Relaxed structures: amorphous SiO2/HfO2 with an oxide layer of 50% Ag and 50% Ta

Each slab has the added oxide between SiO2 below and HfO2 above. Learned potentials melted, quenched and relaxed it. DFT then relaxed only its middle, for up to 12 steps.

A slab (Ag4Hf24O108Si24Ta4), relaxed in r2SCAN:
164
Lattice="10.5 0 0 0 10.5 0 0 0 29" pbc="T T F"
O 7.592 0.254 5.338
O 5.003 0.852 5.329
O 8.409 8.034 5.344
O 2.281 0.068 5.615
O 10.147 10.115 5.564
O 7.334 5.437 5.716
O 4.732 4.597 5.778
O 6.743 2.852 5.884
Si 8.635 9.6 5.866
Si 6.46 1.243 5.999
Si 3.574 0.929 6.127
O 3.147 2.494 6.082
O 2.041 4.934 6.052
O 9.927 5.965 6.149
Si 8.407 6.592 6.174
Si 6.264 4.363 6.334
Si 3.355 4.049 6.467
Si 0.918 10.482 6.513
Si 0.693 5.272 6.92
O 0.814 1.424 7.236
O 8.428 9.501 7.475
O 3.861 0.274 7.603
O 6.341 0.931 7.591
O 0.218 3.897 7.585
O 7.872 6.981 7.666
O 0.94 9.397 7.717
O 5.873 8.886 7.782
O 6.105 4.55 7.966
O 3.555 4.084 8.093
O 1.153 6.205 8.148
Si 7.405 8.448 8.171
Si 5.293 10.36 8.244
Si 0.314 2.493 8.326
O 9.287 2.164 8.719
Si 4.897 4.13 9.006
Si 0.593 9.656 9.332
O 1.336 2.559 9.538
O 5.245 2.724 9.704
Si 1.378 6.732 9.653
O 9.554 10.216 9.73
O 5.292 0.098 9.826
O 7.343 8.345 9.804
O 2.963 7.039 9.877
O 0.592 8.128 9.938
Si 9.024 1.265 10.047
O 1.516 0.196 10.138
O 4.925 5.263 10.116
O 7.487 1.396 10.436
Si 5.854 1.481 10.57
O 0.935 5.622 10.804
Si 4.077 6.387 10.857
Si 1.247 1.79 11.026
O 10.052 1.789 11.22
O 5.149 7.514 11.285
Si 6.672 8.103 11.256
O 1.864 3.268 11.72
Ag 9.391 4.784 11.905
Si 1.835 4.831 11.992
O 3.265 5.63 12.044
O 5.339 1.443 12.059
O 7.706 7.167 12.105
O 6.491 9.502 12.065
Ag 10.011 9.725 12.138
Ag 3.809 10.195 12.103
O 1.791 0.957 12.397
O 8.129 0.781 13.226
Ag 4.731 2.973 13.422
O 8.143 3.828 13.432
O 1.105 5.105 13.405
Si 7.041 10.107 13.47
Si 8.264 7.384 13.647
O 9.89 7.462 13.593
O 0.089 2.113 14.073
O 7.851 8.862 14.127
O 0.547 9.729 14.229
Ta 1.672 0.925 14.322
Ta 8.767 2.293 14.322
O 3.177 10.218 14.535
O 7.709 6.28 14.622
O 2.764 2.403 14.688
O 5.212 4.664 14.733
O 5.987 10.396 14.684
O 1.616 7.277 14.848
Si 0.283 8.234 14.776
Si 1.381 5.656 14.924
O 6.835 2.283 15.053
Hf 7.147 4.542 15.303
O 4.691 7.531 15.388
O 2.737 4.938 15.514
O 8.887 0.909 15.863
O 0.209 5.272 15.908
Hf 4.303 9.395 15.924
O 8.811 3.636 16.011
Ta 4.496 5.836 16.094
O 10.031 8.309 16.176
Ta 6.977 0.755 16.337
O 1.127 1.289 16.464
Hf 2.293 3.006 16.565
O 6.153 5.389 16.983
O 5.672 10.137 17.237
O 2.988 9.27 17.303
O 3.941 2.536 17.374
O 6.876 2.134 17.526
Hf 9.886 4.518 17.64
O 8.143 9.895 17.572
Hf 9.914 0.633 17.66
O 3.597 6.031 17.703
O 8.507 6.136 17.686
O 1.361 4.075 18.018
Hf 9.706 7.784 18.084
O 9.614 2.498 18.206
O 0.477 6.398 18.594
O 0.431 9.583 18.568
O 6.141 7.694 19.043
Hf 6.971 5.867 19.069
Hf 2.378 9.521 19.147
Hf 4.607 2.446 19.241
Hf 2.324 5.749 19.181
Hf 7.74 2.485 19.302
O 6.098 3.918 19.315
Hf 6.935 9.567 19.262
O 3.327 0.735 19.643
O 6.05 0.988 19.596
O 8.616 4.393 19.573
O 8.649 0.645 19.668
O 2.987 7.699 19.696
O 8.564 8.008 19.68
O 3.433 4.142 19.751
O 2.066 2.489 21.332
O 7.314 2.493 21.343
O 2.063 5.993 21.336
O 7.31 5.995 21.349
O 2.061 9.484 21.332
O 7.309 9.488 21.345
O 4.595 2.488 21.533
O 9.842 2.49 21.537
O 4.593 5.989 21.53
O 9.839 5.99 21.537
O 4.59 9.486 21.538
O 9.838 9.486 21.541
Hf 3.481 0.737 21.815
Hf 8.729 0.738 21.827
Hf 3.479 4.238 21.815
Hf 8.727 4.239 21.829
Hf 3.476 7.736 21.818
Hf 8.723 7.738 21.831
Hf 0.819 2.486 22.92
Hf 6.064 2.487 22.927
Hf 0.814 5.987 22.923
Hf 6.058 5.987 22.93
Hf 0.817 9.484 22.922
Hf 6.063 9.486 22.93
O 2.112 0.735 23.286
O 4.917 0.739 23.349
O 7.359 0.74 23.298
O 10.172 0.738 23.349
O 2.112 4.234 23.289
O 4.916 4.24 23.346
O 7.359 4.235 23.304
O 2.112 7.74 23.296
O 4.915 7.734 23.349
O 7.359 7.742 23.309
O 10.171 4.24 23.351
O 10.17 7.735 23.353

A slab (Ag4Hf24O108Si24Ta4), relaxed in r2SCAN:
164
Lattice="10.5 0 0 0 10.5 0 0 0 29" pbc="T T F"
O 1.678 7.81 5.228
O 2.26 10.498 5.461
O 1.025 2.388 5.671
O 1.518 5.007 5.726
O 9.948 6.637 5.693
O 4.038 8.484 5.88
O 7.526 5.428 5.999
Si 1.042 6.544 6.01
Si 2.509 8.99 5.986
Si 2.102 1.363 6.336
O 3.497 2.172 6.326
O 5.747 3.474 6.401
Si 0.705 3.779 6.446
O 9.637 4.157 6.419
O 5.216 6.1 6.361
O 5.687 0.768 6.486
Si 9.001 5.64 6.548
Si 6.244 4.941 6.847
Si 4.978 2.168 6.94
Si 4.938 7.596 6.889
O 6.199 8.6 7.161
O 2.074 9.091 7.539
O 1.365 6.654 7.609
Si 6.011 10.142 7.627
O 1.629 1.094 7.885
O 0.963 3.523 8.048
O 8.922 6.267 8.04
O 7.383 0.137 8.295
O 9.574 1.588 8.344
O 4.189 7.248 8.257
O 6.573 4.87 8.454
Si 1.471 7.997 8.534
O 4.911 2.234 8.584
Si 0.591 2.062 8.688
O 4.709 10.22 8.653
O 10.448 8.305 8.961
Si 8.236 1.189 9.163
O 7.45 2.59 9.157
Si 9.241 7.22 9.331
Si 4.668 1.014 9.656
Si 6.945 3.963 9.8
Si 3.918 7.268 9.824
O 7.811 7.83 9.863
O 2.417 7.911 9.86
Ag 1.46 4.784 9.993
O 3.85 5.721 10.243
O 0.786 2.095 10.254
O 9.846 6.344 10.53
O 3.375 1.122 10.595
O 5.165 7.992 10.559
O 8.435 0.631 10.652
O 5.894 0.944 10.712
O 5.608 3.881 10.684
O 8.044 4.269 10.993
Si 6.715 7.938 11.075
Si 4.348 4.646 11.335
O 3.235 3.521 11.523
Si 7.113 0.388 11.579
Si 0.412 1.534 11.735
O 0.268 10.428 11.766
O 1.591 5.943 11.868
O 6.973 9.321 11.873
Si 3.267 1.972 12.015
Si 0.132 6.469 11.981
O 6.854 6.761 12.153
O 9.715 2.452 12.265
O 1.749 1.823 12.608
O 10.316 7.958 12.553
O 4.692 5.361 12.719
Ta 8.645 3.983 12.843
O 9.731 5.431 12.947
O 7.336 1.099 13.027
Si 0.422 9.379 13.024
O 4.325 1.614 13.12
Si 6.059 5.948 13.341
O 7.043 4.676 13.636
O 1.85 9.332 13.693
O 9.823 10.05 14.098
Ta 8.156 0.214 14.537
Ag 4.561 0.261 14.621
O 9.047 3.136 14.631
O 5.63 6.88 14.57
Ag 2.043 1.184 14.81
O 7.235 9.219 14.899
Ag 2.236 9.013 15.739
Hf 6.073 8.046 16.121
O 8.136 1.066 16.16
O 0.49 1.365 16.264
Ta 9.762 2.809 16.345
O 4.646 9.577 16.34
O 7.59 6.549 16.451
O 0.433 4.201 16.664
O 8.617 3.865 17.674
O 5.515 7.005 17.795
O 6.679 9.221 17.811
O 2.639 1.458 17.913
O 2.591 6.751 17.903
O 2.36 9.473 17.905
O 6.038 1.358 17.979
Ta 7.718 5.616 18.001
O 9.604 9.526 18.041
Hf 4.261 0.302 18.077
O 9.528 1.639 18.094
O 2.698 4.248 18.13
O 6.012 4.466 18.106
O 9.602 6.342 18.142
Hf 0.983 5.511 18.209
Hf 7.851 0.334 18.304
Hf 0.801 0.391 18.255
Hf 4.235 5.576 18.518
Hf 2.604 2.811 19.524
Hf 6.045 2.884 19.505
O 7.662 6.97 19.457
Hf 9.564 8.088 19.467
Hf 2.503 8.178 19.478
Hf 6.032 8.202 19.5
Hf 9.403 3.015 19.599
O 0.828 1.792 19.723
O 4.328 1.759 19.728
O 0.843 7.055 19.703
O 4.369 9.57 19.707
O 7.756 1.752 19.826
O 0.638 4.331 19.834
O 4.245 7.015 19.932
O 7.828 4.331 20.006
O 7.787 9.524 19.996
O 0.816 9.568 19.964
O 4.339 4.256 20.053
O 2.54 3.163 21.635
O 6.043 3.163 21.636
O 9.543 3.164 21.638
O 2.542 8.413 21.623
O 6.039 8.415 21.624
O 9.543 8.418 21.622
O 2.541 0.439 21.818
O 6.041 0.439 21.822
O 9.541 0.444 21.82
O 2.542 5.687 21.829
O 6.043 5.687 21.828
O 9.542 5.69 21.818
Hf 0.791 4.572 22.119
Hf 4.292 4.573 22.12
Hf 7.792 4.572 22.12
Hf 0.791 9.824 22.105
Hf 4.29 9.823 22.104
Hf 7.792 9.826 22.105
Hf 2.542 1.905 23.214
Hf 6.042 1.905 23.216
Hf 9.542 1.906 23.218
Hf 2.542 7.161 23.211
Hf 6.043 7.162 23.21
Hf 9.543 7.16 23.205
O 0.791 0.756 23.636
O 4.29 0.756 23.634
O 7.792 0.756 23.638
O 0.793 3.198 23.59
O 4.29 3.198 23.589
O 7.791 3.198 23.592
O 0.787 6.011 23.64
O 4.292 6.011 23.643
O 7.795 6.012 23.64
O 0.79 8.451 23.576
O 4.29 8.452 23.577
O 7.788 8.451 23.573

A slab (Ag4Hf24O108Si24Ta4), relaxed in r2SCAN:
164
Lattice="10.5 0 0 0 10.5 0 0 0 29" pbc="T T F"
O 0.426 2.668 5.095
O 3.056 2.138 5.217
O 5.72 2.302 5.16
O 8.345 2.953 5.248
O 6.562 4.777 5.726
Si 6.883 3.196 5.855
Si 4.426 1.811 6.008
Si 9.728 3.36 5.956
O 4.343 6.039 6.05
Si 1.737 2.535 6.051
O 10.031 4.957 6.081
O 3.531 8.483 6.128
O 1.696 6.511 6.229
O 4.562 0.267 6.385
Si 3.181 6.99 6.63
O 1.871 3.975 6.819
Si 5.746 5.693 6.775
Si 0.891 5.282 6.921
O 1.403 1.349 7.127
O 6.633 6.939 7.263
Si 4.098 9.515 7.251
O 4.299 2.592 7.431
O 6.863 2.815 7.45
O 9.836 2.84 7.51
O 9.449 0.381 7.985
Si 0.095 1.511 8.083
O 5.412 4.876 8.136
O 5.341 8.984 8.14
Si 5.512 3.273 8.25
O 3.284 7.019 8.265
O 7.892 8.933 8.312
O 2.936 9.624 8.403
O 0.522 5.616 8.459
Si 6.588 8.017 8.467
O 0.889 8.006 9.103
Si 2.482 8.239 9.074
Si 8.603 10.127 9.103
O 0.801 1.655 9.577
Si 0.302 6.575 9.719
O 7.553 0.658 9.793
O 5.454 2.945 9.813
O 6.221 7.398 9.979
O 9.361 6.557 10.344
O 9.598 9.653 10.27
O 2.955 8.254 10.613
O 1.471 6.079 10.801
O 2.958 0.423 10.932
Si 1.604 1.391 10.97
Si 5.943 3.524 11.245
O 6.436 5.072 11.219
Si 5.669 6.51 11.226
Si 7.191 0.96 11.346
O 4.085 6.18 11.43
O 5.668 0.426 11.501
Si 2.642 6.931 11.494
O 7.174 2.555 11.677
O 2.177 2.724 11.733
Si 9.803 10.125 11.79
O 0.479 0.731 11.943
Si 4.162 0.159 12.009
O 8.345 0.227 12.253
O 4.71 3.45 12.27
Ag 9.344 6.251 12.423
O 10.313 8.828 12.578
O 6.006 7.201 12.728
O 4.278 9.217 12.738
Si 3.37 2.77 12.855
O 2.083 7.363 12.958
O 3.789 1.211 13.211
Si 0.769 8.045 13.632
Si 5.28 8.366 13.694
Ag 7.127 5.783 14.1
O 2.96 3.454 14.232
O 6.575 9.164 14.248
O 10.272 6.966 14.371
O 7.271 1.504 14.664
O 4.357 7.848 14.914
O 1.126 9.011 14.869
Ag 2.861 10.412 15.094
O 8.049 4.221 15.206
Ag 10.262 4.612 15.598
Ta 7.235 10.39 15.577
O 5.268 3.034 15.84
Ta 7.088 2.93 16.091
Ta 3.303 3.262 16.149
O 8.922 9.594 16.094
Hf 10.401 7.994 16.291
O 5.597 0.009 16.427
O 4.483 5.579 16.435
O 2.613 1.634 16.547
O 1.821 4.362 16.476
O 1.75 7.008 16.668
Ta 3.644 7.351 16.682
O 9.184 6.611 16.971
O 7.863 1.395 17.063
O 3.185 9.186 17.434
O 5.257 7.744 17.716
O 6.991 3.87 17.887
O 0.16 9.199 17.992
O 0.211 1.273 18.148
O 3.758 3.695 18.13
O 7.254 9.503 18.218
Hf 9.008 0.162 18.269
O 10.416 4.109 18.253
Hf 5.081 9.768 18.268
Hf 1.847 5.163 18.367
Hf 5.253 5.464 18.366
Hf 1.931 0.192 18.453
O 3.442 6.367 18.649
O 3.825 0.769 18.728
Hf 9.034 5.651 18.741
O 6.988 6.321 18.959
O 0.533 6.492 19.025
O 8.745 1.696 19.643
Hf 0.113 2.744 19.706
Hf 3.831 2.528 19.833
Hf 7.139 2.93 19.792
Hf 0.176 8.246 19.847
Hf 7.257 8.195 19.779
O 1.908 1.728 19.876
O 5.689 1.685 19.9
O 1.879 4.212 20.14
O 5.38 4.288 20.132
O 8.973 7.085 20.13
O 1.733 9.531 20.115
O 9.008 9.552 20.11
O 5.548 9.24 20.174
O 8.854 4.215 20.252
O 0.177 3.066 21.876
O 3.679 3.066 21.872
O 7.187 3.063 21.876
O 0.176 8.317 21.865
O 3.678 8.318 21.866
O 7.182 8.313 21.868
O 0.176 0.344 22.059
O 3.681 0.344 22.062
O 7.18 0.341 22.057
O 0.175 5.591 22.067
O 3.676 5.59 22.069
O 7.179 5.59 22.068
Hf 1.927 9.729 22.346
Hf 5.429 9.727 22.349
Hf 8.928 9.723 22.345
Hf 1.924 4.476 22.358
Hf 5.427 4.478 22.36
Hf 8.927 4.473 22.363
Hf 0.177 1.809 23.455
Hf 3.68 1.812 23.454
Hf 7.18 1.806 23.455
Hf 0.175 7.065 23.451
Hf 3.675 7.066 23.452
Hf 7.178 7.063 23.454
O 1.929 3.103 23.829
O 5.427 3.104 23.829
O 8.928 3.1 23.837
O 1.924 8.357 23.818
O 5.423 8.358 23.824
O 8.927 8.355 23.824
O 1.927 0.662 23.874
O 5.432 0.662 23.878
O 8.926 0.657 23.875
O 1.924 5.916 23.882
O 5.427 5.918 23.881
O 8.925 5.914 23.885

A slab (Ag4Hf24O108Si24Ta4), relaxed in r2SCAN:
164
Lattice="10.5 0 0 0 10.5 0 0 0 29" pbc="T T F"
O 8.34 2.939 5.057
O 9.342 5.638 5.296
O 2.795 9.296 5.487
O 4.373 0.968 5.645
O 0.24 7.899 5.62
O 0.444 3.66 5.655
Si 9.357 4.074 5.743
O 2.63 5.498 5.761
O 7.881 7.636 6.017
O 5.598 9.187 6.067
O 5.832 3.13 6.185
Si 9.432 7.019 6.164
Si 4.148 9.952 6.192
O 2.979 3.093 6.262
Si 1.805 4.212 6.387
O 5.072 6.774 6.355
Si 1.552 8.604 6.36
Si 4.413 2.364 6.493
Si 7.42 2.819 6.465
Si 6.339 7.835 6.631
Si 3.541 6.37 6.81
O 8.438 3.956 7.141
O 2.469 7.542 7.224
O 0.802 9.751 7.223
O 7.462 1.465 7.398
O 9.897 6.681 7.704
O 1.189 4.68 7.844
O 3.784 10.035 7.785
O 4.423 2.023 8.082
O 3.766 5.393 8.084
O 6.7 7.83 8.209
O 9.77 1.144 8.449
Si 0.62 0.262 8.463
O 1.883 1.278 8.463
Si 3.447 0.871 8.646
Si 0.252 5.694 8.705
Si 8.202 1.289 8.853
O 7.635 5.56 9.191
O 8.026 2.8 9.492
O 9.99 4.557 9.625
Si 6.788 6.901 9.553
Si 4.068 5.416 9.682
O 0.675 6.905 9.671
O 0.469 9.918 9.82
Si 8.384 4.318 9.896
O 5.324 6.378 9.928
O 7.718 0.341 10.037
O 3.75 0.276 10.148
O 4.378 3.939 10.293
O 2.799 5.933 10.464
O 2.713 8.379 10.521
Ag 0.67 2.945 10.773
O 7.419 7.676 10.847
Si 1.711 7.118 10.895
Si 3.771 9.433 11.095
O 5.159 8.67 11.26
Si 0.422 10.118 11.423
O 8.186 4.443 11.48
Si 7.929 0.56 11.674
O 1.29 1.014 11.716
Si 4.368 3.578 11.898
O 9.465 0.091 12
O 0.829 8.655 12.044
O 1.027 6.13 12.103
Si 6.553 8.434 12.051
O 4.093 2.028 12.16
O 7.608 2.023 12.251
O 7.001 9.967 12.352
O 5.802 3.977 12.501
Si 7.371 3.614 12.623
O 3.086 4.321 12.571
O 3.366 9.777 12.676
Ag 9.499 7.486 13.124
Hf 2.684 1.152 13.211
Si 2.082 5.457 13.177
O 2.981 6.803 13.494
O 6.656 7.689 13.462
O 7.947 4.144 14.007
Ta 2.285 8.506 14.126
O 1.322 10.288 14.167
O 1.21 4.637 14.283
O 9.779 2.097 14.367
O 8.643 9.304 14.677
O 0.812 7.655 14.839
Hf 9.994 0.237 14.858
O 2.731 2.11 14.867
Hf 9.44 3.862 15.298
O 4.18 4.655 15.411
Hf 7.098 8.278 15.444
O 3.342 8.875 15.527
Hf 2.355 3.741 15.883
O 9.622 5.788 16.078
O 5.446 7.142 16.108
O 6.07 9.745 16.069
O 2.241 5.925 16.358
O 10.072 0.556 16.729
O 0.504 3.333 16.651
Ta 0.54 6.797 16.699
Ta 4.28 5.865 16.8
O 8.305 3.369 16.898
O 0.041 8.527 17.109
Hf 4.572 9.135 17.259
O 7.899 7.832 17.374
O 3.195 3.915 17.755
O 3.585 0.174 17.876
O 3.528 7.455 17.917
Hf 9.843 2.258 18.047
O 5.533 5.147 18.068
Hf 10.06 9.881 18.52
Hf 7.425 4.144 18.617
O 0.858 6.475 18.596
O 8.63 0.837 18.775
O 0.785 1.146 18.95
O 5.869 8.714 18.885
Ta 7.446 7.767 19.162
O 6.059 2.958 19.314
O 9.162 3.524 19.417
Hf 4.248 3.88 19.393
Hf 2.535 0.361 19.549
Ag 6.415 0.62 19.488
O 7.78 5.925 19.511
O 1.161 9.172 19.482
Hf 2.374 7.479 19.599
Ag 0.805 4.539 19.826
O 8.794 8.889 19.863
O 3.431 2.158 20.067
O 3.456 5.672 20.074
O 3.514 9.13 20.129
O 2.135 0.438 21.705
O 7.385 0.437 21.695
O 2.135 3.937 21.704
O 7.386 3.936 21.694
O 2.136 7.435 21.705
O 7.387 7.436 21.694
O 4.66 0.432 21.899
O 9.912 0.432 21.896
O 4.66 3.932 21.899
O 9.913 3.933 21.894
O 4.661 7.431 21.898
O 9.914 7.434 21.892
Hf 3.547 2.183 22.191
Hf 8.8 2.182 22.179
Hf 3.547 5.681 22.191
Hf 8.8 5.683 22.179
Hf 3.549 9.182 22.189
Hf 8.8 9.182 22.179
Hf 0.883 0.431 23.287
Hf 6.137 0.431 23.281
Hf 0.882 3.932 23.287
Hf 6.137 3.931 23.281
Hf 0.882 7.431 23.286
Hf 6.136 7.431 23.28
O 7.429 5.684 23.649
O 7.429 9.183 23.649
O 2.177 2.185 23.663
O 4.99 2.181 23.712
O 7.43 2.184 23.651
O 10.236 2.182 23.707
O 2.177 5.682 23.662
O 4.989 5.682 23.712
O 10.235 5.683 23.708
O 2.177 9.184 23.661
O 4.989 9.181 23.712
O 10.235 9.181 23.709

A slab (Ag4Hf24O108Si24Ta4), relaxed in r2SCAN:
164
Lattice="10.5 0 0 0 10.5 0 0 0 29" pbc="T T F"
O 6.88 1.986 5.202
O 9.453 3.037 5.192
O 0.9 5.006 5.296
O 8.8 5.603 5.417
O 7.811 8.13 5.438
O 8.746 0.333 5.575
O 3.539 5.602 5.594
O 6.226 5.941 5.696
Si 8.409 1.913 5.778
Si 9.922 4.499 5.812
O 1.839 7.519 5.806
O 4.389 0.881 5.855
O 4.967 3.49 5.901
Si 7.684 6.596 6.039
Si 5.539 1.998 6.125
Si 2.026 5.938 6.059
O 10.185 8.838 6.125
O 2.057 10.131 6.107
Si 4.941 5.082 6.212
Si 8.664 9.329 6.186
Si 1.22 8.806 6.549
Si 3.386 0.126 6.896
O 8.416 2.32 7.349
O 10.035 4.465 7.441
O 3.985 9.291 7.582
O 5.978 1.661 7.671
O 1.813 5.718 7.66
O 7.998 6.759 7.653
O 8.048 9.364 7.706
O 4.933 5.23 7.816
O 3.024 1.074 8.14
O 1.68 3.224 8.238
O 1.264 8.725 8.171
Si 0.859 4.606 8.355
O 5.887 7.891 8.365
Si 7.259 2.281 8.465
Si 7.469 8.053 8.505
Si 4.512 8.521 8.883
Si 2.778 2.362 9.046
O 6.721 3.702 9.096
Si 5.211 4.333 9.121
O 4.176 3.126 9.186
O 3.565 7.332 9.385
O 10.149 10.364 9.394
O 7.777 1.238 9.597
Si 0.785 9.237 9.601
O 0.45 4.914 9.876
O 7.778 8.107 10.095
O 4.822 9.539 10.11
Si 9.132 0.714 10.377
O 4.843 5.249 10.435
O 0.368 7.89 10.431
O 2.019 9.821 10.498
O 2.328 2.074 10.559
Si 3.902 6.534 10.752
O 9.809 1.927 11.114
Si 10.479 4.641 11.387
O 2.454 6.305 11.418
O 8.762 10.078 11.513
O 8.864 4.579 11.572
Si 7.848 8.763 11.599
Si 1.138 7.242 11.708
Si 4.941 9.101 11.665
O 4.721 7.493 11.76
Si 1.876 2.31 12.091
Si 2.182 9.909 12.114
O 0.866 3.579 12.168
O 6.429 9.36 12.185
O 0.154 6.081 12.259
O 3.78 9.881 12.504
O 8.371 7.64 12.632
O 1.52 0.782 12.666
O 1.516 8.509 12.684
Ag 8.677 2.135 12.911
Ag 4.937 4.068 12.872
Ta 8.4 5.733 13.045
O 3.063 2.801 13.085
O 6.703 5.287 13.206
O 9.344 5.005 14.465
O 7.819 2.708 14.745
O 0.718 2.951 14.967
O 4.948 2.95 14.963
Hf 2.788 2.987 15.14
Ag 4.876 0.146 15.552
Ta 9.511 3.344 15.649
Ag 0.669 0.336 16.012
Ta 6.372 3.007 16.147
O 2.948 4.624 16.106
O 2.92 1.254 16.153
O 9.323 1.542 16.445
O 7.643 4.507 16.389
O 6.543 1.194 16.653
O 10.01 3.878 17.431
O 5.023 3.455 17.59
O 4.229 9.809 17.918
Hf 8.166 0.901 17.983
O 4.309 6.572 17.956
O 9.516 6.663 18.033
O 7.028 9.59 18.05
O 9.458 9.655 17.974
O 1.695 9.851 18.001
Hf 3.135 4.824 18.085
O 1.817 6.506 18.051
O 7.08 6.632 18.144
Hf 2.958 1.018 18.204
O 2.098 2.916 18.151
O 7.493 2.903 18.271
Hf 8.312 4.898 18.274
Hf 3.083 8.156 18.447
Ta 8.337 8.148 18.619
O 9.815 1.352 19.274
O 4.537 1.326 19.438
Hf 0.493 3.057 19.427
Hf 5.798 2.996 19.473
Hf 0.448 6.416 19.534
Hf 5.592 6.415 19.549
Hf 0.346 10.007 19.528
Hf 5.618 9.965 19.497
O 4.504 4.66 19.706
O 9.762 4.685 19.77
O 7.019 1.035 19.907
O 1.784 4.751 19.919
O 4.486 8.206 19.894
O 1.749 1.098 19.953
O 7.022 4.77 19.952
O 1.732 8.22 19.991
O 9.673 8.211 19.996
O 7.03 8.203 20.068
O 0.613 2.942 21.638
O 5.863 2.947 21.646
O 0.611 6.446 21.638
O 5.863 6.447 21.645
O 0.614 9.947 21.642
O 5.865 9.95 21.646
O 3.143 2.949 21.833
O 8.392 2.95 21.84
O 3.143 6.447 21.838
O 8.393 6.451 21.845
O 3.144 9.946 21.837
O 8.394 9.952 21.84
Hf 2.029 1.197 22.119
Hf 7.278 1.2 22.129
Hf 2.03 4.696 22.12
Hf 7.281 4.699 22.13
Hf 2.031 8.197 22.122
Hf 7.281 8.201 22.128
Hf 4.614 2.947 23.229
Hf 9.868 2.947 23.227
Hf 4.617 6.446 23.23
Hf 9.87 6.447 23.23
Hf 4.616 9.947 23.229
Hf 9.868 9.949 23.229
O 0.666 1.198 23.598
O 3.471 1.2 23.645
O 5.914 1.197 23.606
O 0.666 4.695 23.595
O 5.915 4.698 23.605
O 0.666 8.192 23.598
O 5.915 8.197 23.602
O 8.723 1.2 23.654
O 3.471 4.697 23.651
O 8.725 4.698 23.656
O 3.472 8.198 23.651
O 8.725 8.203 23.655

A slab (Ag4Hf24O108Si24Ta4), relaxed in r2SCAN:
164
Lattice="10.5 0 0 0 10.5 0 0 0 30" pbc="T T F"
O 8.882 0.385 5.482
O 0.942 1.291 5.576
O 3.593 0.827 5.709
O 0.524 9.231 5.705
O 6.196 0.616 5.795
O 0.556 6.672 5.936
Si 10.387 0.167 6.062
O 2.601 3.229 6.218
Si 7.65 1.052 6.328
Si 2.325 1.642 6.318
O 7.774 2.646 6.275
O 9.667 4.363 6.433
O 2.803 8.039 6.441
O 5.389 7.23 6.624
Si 1.197 8.036 6.557
Si 4.857 0.524 6.693
O 7.023 5.058 6.698
O 4.294 5.002 7.029
Si 0.125 5.529 7.003
Si 8.195 3.984 7.054
Si 5.708 5.776 7.286
Si 4.173 8.086 7.302
Si 2.924 4.26 7.433
O 4.696 9.592 7.394
O 10.269 0.291 7.673
O 1.544 5.079 7.663
O 7.701 0.554 7.88
O 2.305 1.253 7.921
O 4.858 1.587 7.951
O 9.619 6.216 8.097
O 0.794 8.129 8.155
O 8.791 8.791 8.577
Si 8.999 10.402 8.582
O 8.339 3.732 8.651
Si 3.509 1.893 8.828
O 3.242 3.494 8.838
O 3.883 7.493 8.796
Si 9.894 7.629 8.833
O 5.988 5.991 8.873
Si 5.043 6.916 9.819
O 9.187 0.496 10.066
Si 8.713 3.841 10.219
O 3.587 1.287 10.325
O 10.106 7.302 10.387
Ag 2.117 8.346 10.428
O 5.649 8.272 10.367
O 10.304 3.691 10.464
O 7.831 2.608 10.862
O 8.307 5.314 10.865
O 4.465 5.914 10.922
O 1.944 5.182 11.096
O 6.863 10.427 11.091
Si 8.095 0.986 11.2
Si 8.927 6.757 11.414
Si 1.002 3.939 11.549
O 7.87 7.93 11.477
Si 6.538 8.885 11.601
O 1.877 2.625 11.653
Si 3.215 1.736 11.891
Si 3.23 5.714 11.976
Ag 6.294 4.069 12.179
O 2.754 7.281 12.325
O 4.461 2.431 12.618
O 8.639 0.924 12.674
O 2.636 0.497 12.781
O 9.65 6.605 12.816
O 0.351 4.296 12.993
O 5.844 8.702 12.998
O 3.631 4.85 13.216
Si 0.016 5.664 13.801
Si 2.378 7.628 13.908
O 7.96 3.155 13.952
O 1.6 9.027 13.981
Si 1.739 0.157 14.132
O 0.293 0.913 14.118
O 6.108 5.235 14.227
Ag 5.289 10.415 14.152
O 1.319 6.461 14.318
Ta 9.026 1.503 14.504
Hf 4.741 3.429 14.55
O 3.763 7.498 14.701
O 9.618 5.337 15.076
Ta 5.519 6.845 15.193
O 4.678 1.582 15.307
O 8.137 0.167 15.417
O 2.35 0.529 15.535
Ta 8.022 4.242 15.608
O 6.335 8.435 15.679
O 3.498 3.952 15.883
O 9.266 2.748 15.95
O 6.382 3.392 16.088
O 7.3 6.087 16.225
Ag 0.583 5.426 16.758
O 4.885 6.202 16.807
Hf 3.545 1.147 17.005
Hf 7.239 9.708 16.994
O 5.344 10.367 17.441
O 8.199 4.339 17.729
Hf 3.811 4.414 17.821
O 8.181 8.086 17.78
O 7.795 1.004 17.994
O 4.82 2.49 18.015
O 2.341 2.608 17.954
O 2.321 5.82 17.978
O 2.731 9.836 17.969
Hf 6.732 2.796 18.113
Ta 6.713 6.354 18.074
O 5.771 4.752 18.605
O 5.774 7.871 18.598
O 10.183 9.776 18.844
O 10.142 6.216 18.947
O 10.12 2.688 19.045
Hf 4.481 9.388 18.978
Hf 9.198 0.916 19.586
Hf 9.272 4.461 19.583
Hf 9.236 8.046 19.559
O 3.498 0.639 19.82
Hf 1.634 2.728 19.813
O 3.241 4.348 19.848
Hf 1.681 6.211 19.81
O 7.694 6.208 19.794
O 3.267 7.98 19.825
Hf 1.646 9.739 19.758
O 7.646 2.798 19.953
O 7.87 9.682 20.072
O 0.726 7.993 20.28
O 0.785 0.94 20.362
O 0.721 4.478 20.371
O 5.214 9.598 20.98
O 5.196 2.643 21.159
O 5.189 6.145 21.169
O 8.665 1.021 21.587
O 8.654 4.489 21.565
O 8.659 7.808 21.582
Hf 4.212 0.93 21.703
O 2.72 2.589 21.683
Hf 4.235 4.383 21.67
O 2.718 6.194 21.695
Hf 4.195 7.836 21.739
O 2.706 9.638 21.725
Hf 7.133 2.654 21.97
Hf 7.132 6.158 21.97
Hf 7.133 9.655 21.973
O 6.242 0.905 22.595
O 0.218 2.645 22.626
O 6.244 4.406 22.588
O 0.217 6.151 22.629
O 6.242 7.905 22.596
O 0.216 9.649 22.638
Hf 9.654 0.903 23.342
Hf 9.656 4.404 23.33
Hf 9.655 7.904 23.338
O 3.295 0.901 23.516
O 3.297 4.405 23.514
O 3.299 7.904 23.526
Hf 1.968 2.65 23.563
Hf 1.969 6.152 23.565
Hf 1.969 9.649 23.568
O 8.44 2.653 23.689
O 8.438 6.147 23.685
O 8.438 9.649 23.695
O 0.929 0.904 24.412
O 0.929 4.399 24.402
O 0.928 7.898 24.41
